Relaxed point defects in La3TaO7 (Cmcm)

Each is one defect in a periodic cell, named by the atoms that it adds and removes. Nearby atoms may have rearranged, and its site needn't be the most stable one. Unless it was free, the lattice is the bulk crystal's, which may come from another functional.

One interstitial H atom (HLa18O42Ta6, charge +1), loosely relaxed in r2SCAN:
67
Lattice="5.5992 -3.7898 7.778 -5.5992 -3.7898 7.778 0 -7.5796 -7.778" pbc="T T T"
La -0.05 -7.879 -3.981
H 0.845 -5.714 -2.723
La 2.503 -9.8 -1.953
O -1.489 -7.793 -1.969
O 1.401 -7.708 -2.038
O 0.016 -3.269 -1.991
La -2.585 -9.853 -1.932
O 3.965 -8.579 -0.381
O -1.326 -5.224 -0.299
O 1.441 -5.18 -0.321
O -4.354 -9.106 -0.228
La 0.02 -7.524 -0.045
Ta 0.023 -3.8 -0.041
La 0.065 -0.171 -0.014
O 1.295 -9.902 0.205
O -1.541 -10.134 0.301
O 0.038 -11.86 1.924
O 4.123 -11.221 1.858
La 3.039 -9.146 1.882
O -1.423 -7.448 1.888
O 1.522 -7.355 1.911
La -2.532 -5.36 1.901
La 2.575 -5.265 1.897
O 0.046 -4.266 1.906
O -4.159 -11.186 1.973
La -3.09 -9.096 1.975
O -4.024 -6.498 3.512
O -1.409 -9.993 3.627
O 1.395 -9.941 3.586
O 4.314 -5.948 3.622
O -1.409 -2.43 3.597
O 1.352 -2.366 3.616
La 0.023 -7.608 3.848
Ta 5.488 -7.426 3.826
Ta 0.031 -11.341 3.857
Ta -0.001 -3.844 3.866
O -1.376 -12.757 4.145
O 1.392 -12.781 4.129
O 4.1 -8.781 4.129
O -1.353 -5.261 4.092
O 1.435 -5.167 4.126
O -4.325 -9.064 4.299
O 0.095 -10.872 5.811
La 2.577 -9.795 5.792
O -1.453 -7.83 5.767
O 1.463 -7.737 5.838
La -3.032 -6.12 5.774
La 3.026 -6.002 5.833
O -4.123 -4.035 5.751
O -0.065 -3.318 5.807
La -2.378 -9.972 5.927
O 4.133 -3.907 5.891
O -1.329 -5.297 7.487
O 1.432 -5.135 7.492
Ta -0.026 -3.793 7.745
Ta 0.038 -11.36 7.777
La -0.023 -7.543 7.763
O 1.522 -10.096 8.029
O -1.213 -9.76 8.047
O 4.213 -6.213 8.006
O -4.207 -6.145 8.001
O -0.099 -11.865 9.709
O 1.449 -7.435 9.727
O -1.483 -7.312 9.734
La 2.523 -5.357 9.683
La -2.495 -5.247 9.682
La -0.05 -7.363 11.685

One interstitial H atom (HLa18O42Ta6, charge -1), relaxed in r2SCAN:
67
Lattice="5.5992 -3.7898 7.778 -5.5992 -3.7898 7.778 0 -7.5796 -7.778" pbc="T T T"
La -0.049 -7.559 -3.917
O 1.378 -7.765 -2.117
La -2.539 -9.827 -1.94
La 2.532 -9.794 -1.946
O -1.471 -7.76 -1.921
O -0.032 -3.261 -1.946
O -1.376 -5.138 -0.263
O 1.428 -5.056 -0.28
O -4.153 -9.02 -0.233
La 0.076 -7.614 0.029
Ta -0.017 -3.729 0.012
H 2.363 -7.412 0.115
O -1.395 -9.963 0.279
O 1.361 -9.932 0.257
O -0.021 -11.849 1.947
O 4.096 -11.134 1.885
La 3.019 -9.04 1.878
O -1.469 -7.38 1.947
La 2.557 -5.424 1.906
La -2.525 -5.31 1.941
O 0.003 -4.244 1.945
O -4.151 -11.158 1.958
La -3.034 -9.1 1.967
O 1.354 -7.403 2.244
O 1.46 -10.069 3.612
O 4.187 -6.183 3.615
O -4.221 -6.129 3.636
O -1.408 -2.371 3.619
O 1.369 -2.351 3.635
O -1.363 -9.947 3.683
Ta 0.012 -11.366 3.902
Ta -5.592 -7.567 3.894
Ta 0.012 -3.775 3.893
La -0.091 -7.587 3.967
O 1.349 -12.85 4.136
O 4.222 -8.978 4.125
O -1.419 -12.752 4.163
O -4.178 -8.914 4.181
O -1.373 -5.205 4.159
O 1.437 -5.101 4.168
O 0.087 -10.899 5.84
La 2.589 -9.803 5.83
La -3.091 -6.053 5.847
La 3.039 -6.017 5.824
O -4.141 -3.965 5.826
O 4.122 -3.948 5.821
O -0.036 -3.297 5.84
La -2.577 -9.9 5.947
O -1.526 -7.783 5.918
O 1.436 -7.751 5.869
O -1.287 -12.78 7.487
O -1.402 -5.199 7.529
O 1.404 -5.143 7.516
La 0.002 -15.102 7.767
Ta 0.081 -11.37 7.782
La -0.029 -7.59 7.806
Ta -0.026 -3.796 7.783
O 1.549 -10.05 8.045
O -1.176 -9.851 8.046
O -4.25 -6.076 8.034
O 4.178 -6.134 8.041
O 0.03 -11.835 9.726
O -1.519 -7.4 9.749
O 1.448 -7.387 9.706
La -2.58 -5.326 9.743
La 2.529 -5.288 9.727
La -0.004 -7.557 11.667
